Relaxed surfaces of RbAl2SbTe2 (P-4m2)

Miller indices refer to the conventional cell with roughly a = 4.2 Å, c = 10.4 Å. A slab's termination, or an adsorbate's site, needn't be the most stable one. Unless it was free, the lattice is the bulk crystal's, which may come from another functional.

A (001) slab (4 Al, 2 Rb, 2 Sb and 4 Te atoms), relaxed in r2SCAN+rVV10:
12
Lattice="5.9694 0 0 0 5.9694 0 0 0 26.4034" pbc="T T F"
Rb 0 0 8.259
Te 2.985 0 10.038
Te 0 2.985 10.038
Al 4.432 1.538 11.624
Al 1.538 4.432 11.624
Sb 0 0 13.131
Sb 2.985 2.985 13.272
Al 1.447 1.447 14.779
Al 4.522 4.522 14.779
Te 2.985 0 16.366
Te 0 2.985 16.366
Rb 2.985 2.985 18.144

A (110) slab (10 Al, 5 Rb, 5 Sb and 10 Te atoms), relaxed in r2SCAN+rVV10:
30
Lattice="5.9694 0 0 0 10.5034 0 0 0 30.8235" pbc="T T F"
Rb 2.807 4.858 8.543
Sb 2.958 0.132 9.005
Te 5.779 3.137 9.196
Te 0.293 7.442 9.257
Al 4.482 8.965 10.28
Al 4.309 1.711 10.656
Al 1.54 9.261 10.709
Rb 5.967 5.207 12.133
Te 3.11 7.603 12.227
Sb 5.87 0.165 12.297
Te 2.939 3.202 12.398
Al 1.521 1.619 13.863
Al 4.572 9.062 13.933
Te 0.093 7.394 15.304
Sb 2.936 0 15.412
Rb 3.092 5.252 15.412
Te 0.093 3.109 15.519
Al 4.572 1.442 16.89
Al 1.521 8.885 16.961
Te 2.939 7.302 18.425
Sb 5.87 10.339 18.527
Te 3.11 2.9 18.597
Rb 5.967 5.296 18.691
Al 1.54 1.242 20.115
Al 4.309 8.793 20.168
Al 4.482 1.539 20.543
Te 0.293 3.062 21.567
Te 5.779 7.366 21.628
Sb 2.958 10.372 21.818
Rb 2.807 5.646 22.281

A (114) slab (12 Al, 6 Rb, 6 Sb and 12 Te atoms), relaxed in r2SCAN+rVV10:
36
Lattice="5.9694 0 0 0 15.9014 0 0 0 26.4716" pbc="T T F"
Te 0.244 2.74 7.725
Sb 0.14 7.063 7.772
Rb 5.965 14.999 8.15
Al 4.963 4.854 8.504
Te 5.602 11.361 8.459
Al 4.725 9.054 8.797
Te 3.05 0.331 9.833
Al 1.553 2.485 9.986
Sb 2.968 4.699 10.199
Al 1.33 6.811 10.176
Rb 2.767 12.547 10.248
Te 2.798 8.967 10.534
Te 5.931 14.056 11.898
Al 4.438 0.303 12.088
Sb 0.007 2.448 12.167
Rb 5.842 10.47 12.287
Al 4.436 4.593 12.399
Te 5.925 6.762 12.463
Te 2.941 11.811 14.009
Al 1.451 13.979 14.072
Rb 2.858 8.103 14.185
Sb 2.991 0.223 14.305
Al 1.454 2.368 14.383
Te 2.946 4.516 14.574
Te 5.783 9.606 15.938
Rb 5.751 6.026 16.224
Al 4.315 11.761 16.295
Sb 5.953 13.874 16.273
Al 4.538 0.186 16.486
Te 0.066 2.34 16.638
Al 1.741 9.519 17.674
Te 2.617 7.211 18.013
Al 1.978 13.718 17.967
Rb 2.98 3.573 18.321
Sb 3.125 11.509 18.7
Te 3.229 15.833 18.747

A (001) slab (8 Al, 4 Rb, 4 Sb and 8 Te atoms), relaxed in r2SCAN+rVV10 with the first 14 atoms held:
24
Lattice="5.9694 0 0 0 5.9694 0 0 0 36.9068" pbc="T T F"
Sb 0 0 13.202
Sb 2.985 2.985 13.202
Al 1.492 1.492 14.742
Al 4.477 4.477 14.742
Te 2.985 0 16.303
Te 0 2.985 16.303
Rb 0 0 18.453
Rb 2.985 2.985 18.453
Te 2.985 0 20.604
Te 0 2.985 20.604
Al 4.477 1.492 22.165
Al 1.492 4.477 22.165
Sb 0 0 23.705
Sb 2.985 2.985 23.705
Rb 0 0 8.249
Te 2.985 0 10.033
Te 0 2.985 10.033
Al 4.463 1.507 11.62
Al 1.507 4.463 11.62
Al 1.478 1.478 25.287
Al 4.492 4.492 25.287
Te 2.985 0 26.874
Te 0 2.985 26.874
Rb 2.985 2.985 28.658
